Relaxed structures: amorphous SiO2/HfO2 with an oxide layer of 75% Na and 25% La

Each slab has the added oxide between SiO2 below and HfO2 above. Learned potentials melted, quenched and relaxed it. DFT then relaxed only its middle, for up to 12 steps.

A slab (Hf24La2Na6O102Si24), relaxed in r2SCAN:
158
Lattice="10.5 0 0 0 10.5 0 0 0 28" pbc="T T F"
O 5.556 5.339 5.028
O 2.915 6.08 5.055
O 4.749 7.971 5.149
O 3.831 10.454 5.067
O 6.627 9.704 5.171
O 1.243 9.675 5.302
Si 4.431 6.442 5.533
O 7.293 3.114 5.58
O 9.223 9.119 5.57
Si 5.069 9.499 5.607
O 1.045 4.351 5.689
O 0.517 7.113 5.687
Si 2.395 0.167 5.865
O 1.891 1.73 5.92
Si 1.555 5.878 5.944
O 9.864 2.401 5.991
Si 6.113 4.17 6.026
Si 0.204 8.68 6.078
Si 7.862 9.688 6.248
Si 0.844 2.901 6.425
O 4.822 3.277 6.499
Si 8.362 2.306 6.557
O 8.015 0.734 6.736
O 4.457 6.346 7.147
O 5.171 9.845 7.206
O 6.718 4.893 7.365
O 2.683 10.059 7.352
O 1.917 5.953 7.525
O 7.599 8.615 7.463
O 0.293 8.938 7.685
O 8.348 3.036 8.028
O 0.941 3.118 8.038
Si 4.509 2.993 8.078
Si 3.371 5.82 8.21
Si 4.021 10.445 8.188
O 3.85 1.557 8.277
Si 7.117 3.914 8.609
O 3.652 4.265 8.628
O 5.885 2.908 8.915
Si 7.637 8.251 9.024
O 8.132 6.735 9.193
Si 0.028 9.057 9.279
O 3.722 6.878 9.414
Si 0.929 3.454 9.604
O 8.915 9.126 9.64
O 4.026 9.596 9.554
O 6.183 8.321 9.739
O 1.397 5.008 9.841
O 0.724 7.726 9.931
O 0.736 10.383 9.882
O 7.507 4.487 10.042
Si 4.572 8.131 10.125
O 1.901 2.34 10.3
O 10.019 3.29 10.377
Si 8.136 5.877 10.58
Si 0.727 6.273 10.61
Si 1.331 0.941 10.983
O 9.723 5.862 10.991
O 2.622 0.36 11.724
O 4.315 7.893 11.681
O 7.417 6.402 11.876
O 0.101 1.399 11.96
Si 9.941 2.915 11.995
O 1.516 6.332 12.049
Na 7.345 1.127 12.056
O 8.496 3.063 12.619
Na 3.418 3.477 12.621
Na 8.986 7.794 12.691
O 0.614 3.84 12.766
O 4.778 5.291 12.991
O 8.088 9.819 13.198
Si 3.252 10.38 13.177
O 4.854 10.446 13.178
Si 0.892 5.373 13.32
Hf 3.575 6.775 13.255
O 2.512 8.951 13.609
La 7.01 5.098 13.854
O 10.095 6.062 13.899
O 2.258 5.334 14.156
O 2.584 0.859 14.306
Si 9.024 9.998 14.49
O 10.23 0.593 14.586
O 10.037 8.681 14.653
La 6.104 9.187 14.724
O 7.397 7.122 14.921
O 4.319 7.457 14.939
Na 1.287 2.521 15.031
Hf 1.327 9.861 15.173
O 8.003 10.141 15.745
Hf 9.706 6.954 15.808
O 5.663 5.074 15.942
O 8.595 5.127 15.925
Na 9.254 1.324 16.498
O 1.477 8.313 16.49
O 4.251 9.802 16.517
O 1.441 0.421 16.863
O 5.458 2.498 16.898
O 0.188 2.901 16.859
Hf 3.785 7.809 16.91
Hf 6.995 6.287 17.006
Hf 4.285 4.264 17.149
O 0.287 5.86 17.056
O 2.906 2.763 17.242
O 8.532 7.557 17.258
O 3.063 5.861 17.4
Hf 4.125 1.012 17.551
Hf 9.416 4.25 17.598
O 5.59 7.557 17.625
O 8.44 2.483 18.131
O 7.54 4.83 18.291
Hf 1.266 2.256 18.447
Hf 1.412 9.617 18.513
Hf 6.606 2.805 18.603
Hf 1.444 6.398 18.591
O 2.812 8.091 18.7
Na 8.006 9.254 18.771
O 5.056 4.233 18.933
O 0.091 0.712 19.035
O 2.748 0.738 18.954
O 5.529 1.004 18.964
O 0.445 4.325 19.041
O 0.217 7.952 19.018
O 1.367 2.608 20.67
O 6.616 2.608 20.669
O 1.368 6.108 20.673
O 6.618 6.11 20.67
O 1.371 9.603 20.675
O 6.618 9.606 20.671
O 4.09 2.616 20.864
O 9.339 2.607 20.863
O 4.088 6.119 20.866
O 9.34 6.111 20.866
O 4.09 9.613 20.866
O 9.342 9.608 20.866
Hf 5.205 0.864 21.152
Hf 10.456 0.859 21.153
Hf 5.205 4.367 21.152
Hf 10.455 4.359 21.153
Hf 5.207 7.865 21.155
Hf 10.459 7.86 21.158
Hf 2.619 2.614 22.254
Hf 7.867 2.607 22.253
Hf 2.619 6.115 22.258
Hf 7.87 6.109 22.255
Hf 2.622 9.612 22.259
Hf 7.871 9.608 22.255
O 1.324 0.864 22.628
O 6.572 0.862 22.627
O 1.323 4.365 22.628
O 6.574 4.363 22.627
O 1.328 7.859 22.634
O 6.578 7.86 22.629
O 3.766 0.866 22.677
O 9.015 0.858 22.677
O 3.766 4.366 22.678
O 9.015 4.356 22.676
O 3.771 7.867 22.685
O 9.02 7.86 22.683

A slab (Hf24La2Na6O102Si24), relaxed in r2SCAN:
158
Lattice="10.5 0 0 0 10.5 0 0 0 28" pbc="T T F"
O 7.792 6.409 5.199
O 9.318 0.576 5.313
O 5.131 6.697 5.307
O 0.735 9.336 5.337
O 4.4 3.028 5.389
O 6.5 4.325 5.352
O 9.634 3.344 5.483
O 7.236 1.981 5.638
O 1.735 3.892 5.574
O 2.828 7.731 5.596
O 10.344 5.91 5.69
Si 6.416 5.857 5.774
Si 8.843 1.992 5.973
Si 5.953 2.95 5.954
O 9.013 8.357 5.953
Si 9.833 9.723 6.049
Si 0.259 4.372 6.093
Si 9.035 6.769 6.155
Si 2.049 9.017 6.194
Si 3.193 3.701 6.302
O 2.794 10.474 6.302
Si 3.943 6.858 6.41
O 3.531 5.275 6.783
O 3.059 2.506 7.425
O 6.294 5.914 7.403
O 9.304 1.963 7.542
O 5.747 2.725 7.543
O 4.352 7.884 7.646
O 9.842 10.011 7.649
Si 2.815 0.906 7.654
O 0.318 4.396 7.721
O 8.743 6.346 7.727
O 1.593 8.544 7.677
O 1.346 0.961 8.345
Si 10.226 0.905 8.376
O 3.918 0.04 8.54
Si 7.461 5.685 8.505
O 7.516 4.09 8.822
O 1.704 6.343 8.911
Si 4.346 8.973 8.852
Si 6.123 3.217 9.017
Si 1.01 4.896 9.12
Si 1.741 7.914 9.136
O 2.184 3.911 9.592
O 4.853 3.997 9.61
O 5.776 8.934 9.584
O 7.039 6.511 9.816
O 3.118 8.47 9.841
O 9.824 0.958 9.932
O 6.346 1.935 9.969
O 0.58 8.456 10.104
O 8.395 8.659 10.126
O 10.454 5.102 10.356
Si 6.895 8.015 10.44
Si 3.518 3.942 10.554
Si 9.727 8.459 10.983
O 3.616 5.387 11.303
Si 9.384 0.764 11.473
Si 6.768 1.95 11.534
O 3.4 2.712 11.568
O 7.79 0.661 11.662
O 7.652 3.297 11.758
Na 1.915 9.97 11.798
Si 10.466 5.677 11.891
O 9.712 7.141 11.909
O 6.513 8.124 11.947
O 9.987 9.796 11.934
Na 5.288 9.997 11.854
O 9.924 2.045 12.318
O 1.414 5.911 12.536
O 5.684 1.631 12.638
O 9.613 4.675 12.835
Si 3.037 5.668 12.796
Si 8.86 3.234 12.854
O 3.491 0.122 13.214
O 3.615 7.066 13.423
Hf 3.669 2.213 13.587
O 3.283 4.411 13.758
Na 6.63 7.344 13.941
O 1.469 8.928 13.983
O 8.341 2.871 14.296
Hf 3.474 8.875 14.319
O 9.079 0.091 14.51
Hf 10.157 9.009 14.671
La 6.871 0.706 14.9
O 5.389 9.273 14.942
Na 10.328 1.943 14.952
O 2.21 2.019 14.973
O 5.073 2.338 15.029
O 9.063 7.428 15.022
Na 8.438 4.832 15.439
Na 2.565 5.888 15.686
O 6.655 7.112 16.182
O 3.383 8.226 16.203
O 0.432 3.696 16.494
O 10.2 9.098 16.677
O 6.722 4.329 16.786
Hf 2.05 2.661 16.892
Hf 5.274 2.972 16.906
O 3.541 4.169 16.863
Hf 8.354 7.893 16.88
Hf 5.228 8.252 16.942
O 7.069 9.483 17.005
O 6.585 1.481 17.239
O 3.857 1.56 17.567
O 1.419 0.894 17.83
O 8.537 6.248 17.911
O 1.992 6.201 17.979
O 5.095 6.489 18.233
La 0.025 5.023 18.331
O 9.021 0.885 18.383
Hf 10.479 10.048 18.422
Hf 6.986 5.077 18.544
Hf 7.254 0.229 18.585
Hf 3.495 5.256 18.631
O 4.966 9.557 18.644
Hf 3.207 0.183 18.784
O 1.918 3.569 18.914
O 5.25 3.766 18.936
O 8.728 8.846 18.877
O 8.517 3.83 18.98
O 1.784 9.188 18.985
O 3.451 1.809 20.507
O 6.952 1.81 20.509
O 10.454 1.808 20.507
O 3.454 7.061 20.499
O 6.955 7.061 20.501
O 10.454 7.06 20.499
O 3.451 4.335 20.694
O 6.952 4.337 20.697
O 10.454 4.335 20.697
O 3.459 9.588 20.696
O 6.957 9.59 20.693
O 10.453 9.587 20.697
Hf 1.702 3.218 20.989
Hf 5.201 3.221 20.986
Hf 8.702 3.22 20.988
Hf 1.706 8.472 20.98
Hf 5.207 8.472 20.98
Hf 8.704 8.472 20.982
Hf 3.456 0.556 22.09
Hf 6.956 0.556 22.09
Hf 10.454 0.555 22.091
Hf 3.453 5.808 22.082
Hf 6.954 5.809 22.084
Hf 10.455 5.808 22.084
O 1.702 1.849 22.465
O 5.199 1.853 22.463
O 8.706 1.851 22.463
O 1.704 4.659 22.514
O 5.202 4.663 22.508
O 8.703 4.661 22.512
O 1.702 7.101 22.452
O 5.204 7.104 22.454
O 8.707 7.102 22.456
O 1.707 9.906 22.51
O 5.209 9.909 22.512
O 8.702 9.907 22.515

A slab (Hf24La2Na6O102Si24), relaxed in r2SCAN:
158
Lattice="10.5 0 0 0 10.5 0 0 0 29" pbc="T T F"
O 3.676 7.601 5.44
O 3.082 10.198 5.573
O 2.122 2.226 5.736
O 2.661 4.949 5.73
O 5.307 5.463 5.655
O 0.123 4.007 5.931
O 5.762 9.239 5.946
Si 3.829 6.07 6.037
Si 4.127 9.036 6.119
O 0.396 0.261 6.164
O 7.866 4.524 6.188
O 7.292 7.121 6.18
O 8.358 9.813 6.243
Si 1.979 0.696 6.312
O 8.884 2.026 6.289
Si 1.704 3.715 6.293
Si 6.698 5.622 6.536
Si 9.169 3.607 6.614
Si 7.172 8.71 6.612
Si 9.377 0.523 6.742
O 3.804 6.419 7.619
O 4.008 9.13 7.735
O 2.336 0.606 7.907
O 1.901 3.538 7.895
O 6.119 5.39 8.087
O 9.402 3.874 8.199
O 7.287 8.563 8.246
O 9.405 0.626 8.368
O 8.967 6.445 8.482
Si 3.455 10.267 8.731
Si 4.685 5.792 8.81
Si 9.754 5.168 9.104
O 0.86 5.498 9.156
Si 8.414 7.812 9.157
O 4.608 0.813 9.253
Si 2.041 4.319 9.27
O 3.6 4.67 9.424
O 9.582 8.874 9.632
O 2.844 9.229 9.841
Si 9.836 10.497 9.784
O 5.061 6.626 10.083
O 0.825 0.14 10.365
O 1.615 3.293 10.456
O 9.277 5.193 10.638
O 7.59 7.675 10.594
Si 4.774 0.621 10.902
O 8.993 0.893 10.865
Si 2.046 9.874 11.126
O 5.827 9.876 11.12
Na 3.674 7.547 11.418
O 3.256 0.409 11.529
Na 6.516 5.635 11.572
O 5.18 1.966 11.687
Si 6.708 8.592 11.655
Si 9.34 1.827 12.145
Si 1.485 3.195 12.066
O 8.779 3.33 12.167
Si 9.53 4.785 12.21
Na 9.97 7.845 12.27
O 1.668 8.826 12.251
O 0.461 1.943 12.446
O 0.633 4.522 12.516
O 5.812 7.688 12.624
O 7.987 9.193 12.565
O 2.946 3.161 12.743
Si 4.373 2.377 13.084
O 8.926 5.867 13.174
O 8.492 1.192 13.371
O 5.498 3.346 13.763
Si 8.03 10.209 13.83
O 4.03 1.118 14.005
Na 2.136 9.029 14.661
O 6.692 10.148 14.678
O 9.337 9.886 14.774
La 5.931 7.607 15.027
O 6.096 5.4 15.207
Si 5.87 3.816 15.32
Na 9.06 1.803 15.52
Na 8.555 5.465 15.503
La 4.955 0.6 15.949
O 7.287 3.176 15.918
O 4.218 8.764 15.992
O 4.57 3.196 16.113
O 8.114 7.972 16.062
O 0.425 8.405 16.145
Si 9.419 8.95 16.11
O 9.167 9.8 17.52
O 9.52 1.948 17.727
O 5.941 7.158 17.747
O 2.403 1.897 17.796
O 9.47 4.47 17.802
O 2.512 7.116 17.816
O 5.929 1.833 17.856
O 2.394 4.374 17.929
O 2.476 9.66 17.927
O 5.969 9.686 17.878
O 5.958 4.371 18.009
Hf 7.659 3.134 18.111
Hf 4.151 3.162 18.149
O 9.483 7.328 18.126
Hf 4.178 8.355 18.101
Hf 0.881 8.232 18.197
Hf 7.617 8.264 18.241
Hf 0.709 3.106 18.282
Hf 9.433 0.514 19.317
Hf 2.455 0.529 19.383
Hf 5.95 0.511 19.422
Hf 2.509 5.747 19.404
Hf 5.922 5.76 19.416
Hf 9.456 5.753 19.419
O 4.179 1.641 19.593
O 7.741 1.64 19.557
O 4.225 6.898 19.616
O 0.664 1.632 19.666
O 0.793 6.815 19.683
O 7.634 6.854 19.684
O 0.582 9.6 19.736
O 7.763 4.334 19.824
O 4.226 9.608 19.82
O 7.765 9.605 19.81
O 0.648 4.319 19.872
O 4.184 4.366 19.857
O 2.45 0.24 21.515
O 5.95 0.243 21.509
O 9.441 0.242 21.511
O 2.452 5.492 21.519
O 5.954 5.494 21.521
O 9.443 5.493 21.523
O 2.454 2.963 21.708
O 5.951 2.966 21.713
O 9.449 2.966 21.711
O 2.453 8.213 21.71
O 5.956 8.212 21.713
O 9.452 8.212 21.71
Hf 0.702 4.079 22
Hf 4.203 4.079 22.001
Hf 7.7 4.082 22.004
Hf 0.702 9.327 21.996
Hf 4.205 9.326 21.994
Hf 7.702 9.328 21.994
Hf 2.452 1.49 23.098
Hf 5.951 1.488 23.097
Hf 9.448 1.492 23.097
Hf 2.453 6.742 23.102
Hf 5.954 6.741 23.107
Hf 9.451 6.743 23.106
O 0.695 0.195 23.467
O 4.204 0.192 23.467
O 7.697 0.195 23.469
O 0.703 2.635 23.52
O 4.199 2.635 23.527
O 7.7 2.637 23.527
O 0.703 5.445 23.474
O 4.203 5.445 23.476
O 7.699 5.446 23.485
O 0.703 7.888 23.525
O 4.203 7.887 23.525
O 7.705 7.89 23.529

A slab (Hf24La2Na6O102Si24), relaxed in r2SCAN:
158
Lattice="10.5 0 0 0 10.5 0 0 0 28" pbc="T T F"
O 2.317 4.683 5.072
O 10.159 4.002 5.234
O 4.77 3.497 5.265
O 4.715 6.122 5.343
O 7.372 3.883 5.624
Si 3.841 4.795 5.664
O 1.594 2.268 5.846
Si 1.159 3.825 5.86
O 6.919 7.622 5.876
O 6.469 1.469 6.097
Si 6.066 3.047 6.148
O 2.811 0.039 6.218
Si 8.874 3.632 6.186
O 8.157 9.908 6.219
Si 5.41 7.195 6.352
O 4.389 8.449 6.42
O 8.982 2.022 6.479
O 9.612 7.793 6.633
Si 7.846 0.887 6.775
Si 8.081 8.376 6.76
Si 2.26 1.358 6.994
Si 3.17 9.232 7.111
O 3.602 4.779 7.263
O 1.856 8.238 7.278
O 1.033 4.197 7.447
O 8.996 4.578 7.508
O 5.712 3.369 7.72
O 3.384 2.216 7.807
Si 0.318 7.854 7.753
O 5.585 6.609 7.867
O 1.217 0.791 8.097
Si 4.162 3.597 8.206
O 7.567 8.204 8.319
O 7.768 0.681 8.36
Si 10.361 4.846 8.361
O 0.245 6.421 8.527
O 3.718 9.927 8.488
O 10.392 9.069 8.73
Si 6.13 7.76 9.136
Na 3.033 6.226 9.161
Si 0.838 10.248 9.322
Si 6.929 0.388 9.72
O 4.171 3.788 9.793
O 10.498 4.186 9.828
O 6.146 9.459 9.755
O 4.361 7.885 9.86
O 5.964 1.699 9.99
Si 3.625 9.352 10.001
O 1.974 9.339 10.088
O 6.678 6.711 10.248
O 0.079 0.668 10.384
Si 5.276 2.958 10.75
O 8 0.324 10.935
O 6.246 4.143 11.243
O 8.605 5.189 11.184
O 3.989 10.351 11.201
Si 9.79 4.108 11.318
Si 9.391 0.985 11.418
Si 7.049 5.605 11.381
O 9.219 2.59 11.516
O 4.462 2.364 12.017
Na 6.549 8.59 12.14
Si 4.234 0.784 12.525
O 0.331 4.424 12.525
O 9.782 0.319 12.837
O 6.672 6.232 12.774
O 5.707 0.236 12.999
O 8.432 8.482 13.384
O 3.154 0.733 13.671
Na 5.573 4.355 13.696
Si 9.094 9.794 13.966
O 8.755 4.383 14.082
Na 1.037 0.832 14.213
Si 10.404 4.327 14.16
O 7.845 0.272 14.48
Si 6.182 0.316 14.584
O 0.308 2.864 14.781
La 7.99 6.645 14.825
O 5.856 1.839 15.101
O 0.344 5.59 15.059
O 10.264 9.573 15.052
Na 3.307 9.505 15.276
O 5.622 9.483 15.264
La 8.265 2.53 15.387
Na 2.961 2.67 15.373
O 6.088 5.612 15.377
O 9.534 7.436 16.832
O 1.547 0.554 16.904
O 9.473 0.908 16.881
O 4.271 0.498 17.011
O 7.039 3.615 17.02
O 4.428 3.945 16.979
O 9.609 3.986 16.996
O 1.557 7.638 16.957
O 4.335 7.571 16.971
O 6.898 7.569 17.024
O 1.68 3.956 17.056
Hf 0.238 9.26 17.097
O 6.843 0.521 17.155
Hf 0.337 5.781 17.189
Hf 5.496 5.856 17.221
Hf 5.508 2.191 17.42
Hf 0.346 2.337 17.439
Hf 5.563 9.27 17.386
Hf 2.892 0.476 18.548
Hf 2.905 7.543 18.523
Hf 8.229 7.514 18.531
O 9.331 9.318 18.539
Hf 8.229 0.588 18.589
Hf 3.016 4.042 18.567
Hf 8.23 4.035 18.606
O 4.028 5.791 18.744
O 9.358 5.785 18.707
O 4.047 2.242 18.84
O 4.062 9.263 18.82
O 9.38 2.324 18.927
O 6.805 5.715 18.894
O 1.528 5.803 18.924
O 1.502 9.311 18.925
O 1.556 2.214 19.029
O 6.835 9.234 19.03
O 6.783 2.231 19.074
O 2.688 0.511 20.672
O 7.939 0.504 20.68
O 2.686 4.013 20.676
O 7.937 4.01 20.679
O 2.681 7.52 20.674
O 7.933 7.509 20.678
O 0.162 0.512 20.867
O 5.413 0.511 20.873
O 0.16 4.013 20.868
O 5.413 4.011 20.873
O 0.157 7.513 20.868
O 5.408 7.511 20.87
Hf 1.278 2.262 21.157
Hf 6.528 2.26 21.166
Hf 1.275 5.765 21.159
Hf 6.525 5.763 21.164
Hf 1.277 9.263 21.156
Hf 6.526 9.261 21.163
Hf 3.941 0.51 22.258
Hf 9.196 0.508 22.259
Hf 3.941 4.01 22.26
Hf 9.193 4.01 22.261
Hf 3.938 7.512 22.259
Hf 9.191 7.511 22.26
O 2.649 2.263 22.629
O 7.902 2.263 22.635
O 2.646 5.766 22.629
O 7.899 5.763 22.634
O 2.648 9.267 22.63
O 7.899 9.26 22.636
O 5.09 2.26 22.686
O 10.342 2.26 22.681
O 5.086 5.762 22.686
O 10.34 5.762 22.683
O 5.089 9.259 22.686
O 10.341 9.261 22.683

A slab (Hf24La2Na6O102Si24), relaxed in r2SCAN:
158
Lattice="10.5 0 0 0 10.5 0 0 0 29" pbc="T T F"
O 1.498 8.148 5.429
O 9.318 9.075 5.531
O 4.139 8.991 5.559
O 3.448 6.298 5.849
O 6.758 9.815 5.799
Si 2.994 7.885 6.032
Si 0.307 8.926 6.22
O 0.81 10.486 6.324
Si 5.265 9.789 6.485
Si 8.231 9.89 6.457
O 5.073 0.924 6.66
O 8.931 0.849 6.849
O 4.364 3.748 6.89
O 0.397 2.699 7.102
Si 3.603 5.219 7.11
Si 0.012 1.104 7.212
Si 4.455 2.186 7.497
O 2.082 4.79 7.541
O 2.825 8.132 7.64
O 10.45 8.149 7.639
O 2.952 1.601 7.695
O 5.263 8.869 7.863
O 8.076 9.159 7.89
Si 1.056 3.74 8.21
O 4.382 6.175 8.218
O 8.307 6.559 8.31
Si 4.171 7.804 8.498
Si 9.045 8.014 8.468
O 0.596 0.721 8.71
O 5.297 2.321 8.896
Si 2.056 1.378 9.028
O 6.665 4.502 9.011
O 10.365 4.466 9.017
O 1.774 2.919 9.42
Si 7.501 5.775 9.536
Na 6.448 0.134 9.669
Si 6.312 3.127 9.923
O 9.831 7.506 9.859
Si 10.102 5.786 10.022
O 4.059 8.233 10.019
O 2.712 0.535 10.2
O 7.46 2.124 10.303
O 6.676 6.914 10.307
O 8.672 5.302 10.588
O 0.9 5.978 10.944
O 7.543 9.33 11.09
O 5.383 3.523 11.21
O 3.061 4.624 11.425
Na 0.543 8.602 11.45
Na 8.7 0.803 11.6
Si 7.012 7.921 11.591
Si 4.1 8.324 11.648
Si 2.759 0.541 11.857
Si 2.159 5.832 11.948
O 2.9 7.299 12.067
O 3.86 9.851 12.114
O 3.391 2.004 12.244
Si 4.07 3.555 12.18
O 5.512 7.93 12.27
O 1.383 0.018 12.49
O 7.989 7.182 12.661
O 1.591 5.661 13.418
O 10.023 8.636 13.469
O 4.342 4.032 13.659
Si 8.936 7.529 13.941
O 10.493 3.724 14.178
O 9.684 6.178 14.434
Na 6.499 4.276 14.542
O 9.898 1.056 14.587
Na 4.104 1.956 14.605
Si 0.503 5.232 14.577
Hf 0.778 9.823 14.599
O 2.253 0.746 15.021
O 5.838 6.326 14.965
O 7.948 8.068 15.144
Si 10.159 2.533 15.238
O 2.189 8.504 15.416
La 3.521 6.28 15.475
O 5.886 2.4 15.784
Si 6.489 7.539 15.765
La 7.533 0.823 15.945
O 1.417 5.388 15.858
O 5.489 8.809 15.926
O 8.815 2.914 16.052
O 10.331 9.116 16.221
O 0.891 2.544 16.297
Si 2.079 1.441 16.458
O 3.383 2.124 17.088
O 6.681 7.149 17.347
O 4.057 4.833 17.44
Hf 1.981 8.836 17.402
O 1.438 0.361 17.483
Hf 5.329 3.18 17.611
O 9.337 0.475 17.708
Na 1.832 3.976 17.717
O 7.014 4.529 17.769
O 10.224 4.724 17.837
O 3.408 7.395 17.751
O 7.194 9.701 17.779
O 7.131 1.994 17.91
Hf 9.171 8.886 17.902
O 3.718 9.943 17.855
Hf 8.692 3.484 18.14
Hf 5.321 8.752 18.105
O 0.519 7.839 18.396
O 8.669 7.229 19.022
O 4.968 2.072 19.2
Hf 3.788 5.909 19.205
Hf 6.998 6.033 19.192
Hf 7.389 0.637 19.333
Hf 0.207 0.898 19.314
Hf 3.353 0.942 19.253
Hf 10.431 6.05 19.262
O 1.741 2.16 19.367
O 5.349 7.277 19.504
O 9.046 2.124 19.622
O 1.877 5.321 19.596
O 5.354 4.724 19.746
O 5.57 10.024 19.724
O 8.704 4.813 19.795
O 9 9.851 19.794
O 1.78 9.989 19.783
O 0.118 0.676 21.405
O 3.603 0.668 21.399
O 7.123 0.67 21.404
O 0.119 5.925 21.399
O 3.619 5.921 21.403
O 7.101 5.924 21.404
O 0.113 3.402 21.602
O 3.612 3.392 21.586
O 7.108 3.398 21.592
O 0.118 8.648 21.592
O 3.616 8.644 21.594
O 7.119 8.648 21.602
Hf 1.866 4.515 21.883
Hf 5.358 4.517 21.887
Hf 8.86 4.513 21.885
Hf 1.867 9.766 21.885
Hf 5.366 9.759 21.883
Hf 8.87 9.767 21.891
Hf 0.114 1.929 22.988
Hf 3.61 1.928 22.98
Hf 7.111 1.931 22.983
Hf 0.118 7.181 22.982
Hf 3.615 7.178 22.986
Hf 7.114 7.177 22.988
O 5.361 0.637 23.347
O 1.862 0.637 23.36
O 8.868 0.639 23.362
O 1.867 3.08 23.411
O 5.358 3.078 23.411
O 8.856 3.078 23.41
O 1.867 5.888 23.354
O 5.36 5.886 23.365
O 8.863 5.888 23.351
O 1.865 8.33 23.412
O 5.365 8.328 23.414
O 8.87 8.328 23.414

A slab (Hf24La2Na6O102Si24), relaxed in r2SCAN:
158
Lattice="10.5 0 0 0 10.5 0 0 0 29" pbc="T T F"
O 9.98 6.447 5.394
O 8.835 9.25 5.415
O 1.002 4.284 5.74
O 8.344 1.584 5.821
Si 9.176 7.733 6.032
O 8.813 4.104 6.135
O 4.013 0.08 6.196
O 3.7 4.014 6.157
Si 10.143 5.045 6.234
O 7.734 7.048 6.224
O 5.351 8.254 6.188
Si 8.335 0.041 6.343
O 2.123 1.965 6.261
O 6.27 3.27 6.406
Si 2.203 3.553 6.566
O 1.362 9.98 6.619
Si 7.845 2.907 6.657
O 6.756 10.362 6.683
Si 2.582 0.539 6.848
O 5.545 5.747 6.776
Si 5.262 9.753 6.812
Si 6.294 7.138 6.905
Si 5.084 4.227 6.974
O 10.095 8.07 7.329
O 9.394 0.018 7.599
Si 0.196 9.522 7.684
O 10.331 5.324 7.837
O 1.98 3.914 8.154
O 7.871 2.614 8.272
O 2.798 0.661 8.447
O 4.989 9.603 8.399
O 4.756 4.007 8.543
O 6.611 7.559 8.453
Si 0.583 4.335 8.883
O 10.26 2.956 9.056
O 0.914 9.46 9.133
Si 6.042 8.804 9.353
Si 8.824 2.505 9.571
O 7.397 9.628 9.603
Si 2.046 0.017 9.776
Na 10.047 7.859 9.951
Si 5.093 3.849 10.126
O 8.948 1.061 10.246
O 0.865 5.154 10.219
O 5.869 2.461 10.487
O 2.922 9.327 10.463
O 6.022 5.112 10.577
O 8.47 3.6 10.704
O 1.531 1.04 10.836
O 5.314 8.588 10.782
Si 8.111 10.318 10.88
O 3.798 3.869 11.142
Si 4.137 9.479 11.481
O 4.474 0.574 11.571
O 9.077 9.313 11.634
Si 5.79 1.504 11.819
Si 0.804 5.649 11.764
O 7.015 0.463 11.867
O 0.359 7.16 11.861
Si 6.323 5.604 12.101
Na 0.005 0.479 12.265
Si 8.779 3.834 12.269
O 6.892 7.064 12.309
O 10.089 4.788 12.477
O 2.216 5.441 12.497
Na 2.661 1.783 12.573
Si 3.577 4.577 12.625
O 7.481 4.647 12.797
O 4.879 5.538 12.885
O 9.069 2.432 12.991
O 3.733 9.081 12.991
O 5.713 2.296 13.193
La 8.939 7.395 13.184
O 3.383 3.562 13.837
O 0.359 1.313 14.526
Si 9.321 1.832 14.518
Na 5.692 7.19 14.532
Si 3.772 9.756 14.508
O 3.597 0.901 14.609
O 8.361 0.57 14.694
Hf 4.912 2.646 15.026
O 7.992 8.48 14.977
O 5.254 9.328 15.011
O 8.932 6.024 15.229
O 5.991 4.345 15.322
O 2.488 9.249 15.332
O 8.982 2.975 15.578
Hf 6.922 10.197 15.71
O 5.965 1.369 16.077
Na 1.882 7.268 16.139
La 1.721 0.784 16.265
Hf 7.981 4.476 16.331
Hf 8.523 7.445 16.576
O 6.843 6.429 16.865
O 3.898 3.459 17.026
O 3.974 6.844 17.009
Hf 5.213 5.147 17.091
O 10.396 7.854 17.267
O 7.484 9.208 17.382
O 0.427 2.35 17.821
O 6.739 4.067 17.814
O 9.283 5.105 17.82
O 1.116 10.158 18.303
O 3.821 9.486 18.358
Hf 3.928 7.541 18.846
Hf 10.443 3.998 18.905
O 1.76 4.632 19.038
O 4.548 5.34 19.049
Hf 3.509 3.654 19.087
Hf 0.216 8.491 19.084
Hf 0.212 1.089 19.386
Hf 7.408 9.184 19.395
O 9.281 10.148 19.406
O 4.888 2.272 19.612
Na 7.115 5.332 19.622
O 6.03 0.007 19.744
Hf 4.185 0.386 19.689
O 2.026 7.681 19.701
O 5.76 7.76 19.739
O 2.201 1.863 19.815
O 9.338 2.535 19.837
O 8.933 7.648 19.753
O 0.323 3.805 21.428
O 3.822 3.804 21.432
O 7.326 3.808 21.434
O 0.328 9.054 21.441
O 3.837 9.058 21.439
O 7.333 9.059 21.444
O 0.328 1.28 21.623
O 3.828 1.282 21.629
O 7.329 1.285 21.635
O 0.328 6.534 21.627
O 3.828 6.534 21.627
O 7.328 6.535 21.634
Hf 2.077 2.399 21.913
Hf 5.577 2.4 21.92
Hf 9.079 2.4 21.917
Hf 2.079 7.65 21.922
Hf 5.58 7.651 21.926
Hf 9.08 7.653 21.927
Hf 0.326 5.063 23.011
Hf 3.824 5.064 23.013
Hf 7.327 5.065 23.018
Hf 0.33 10.318 23.019
Hf 3.829 10.316 23.021
Hf 7.33 10.317 23.025
O 2.076 0.967 23.444
O 5.576 0.967 23.449
O 9.083 0.968 23.446
O 2.075 3.774 23.382
O 5.575 3.774 23.387
O 9.077 3.776 23.386
O 2.077 6.214 23.442
O 5.574 6.214 23.449
O 9.079 6.215 23.447
O 2.082 9.025 23.39
O 5.58 9.027 23.395
O 9.08 9.026 23.399
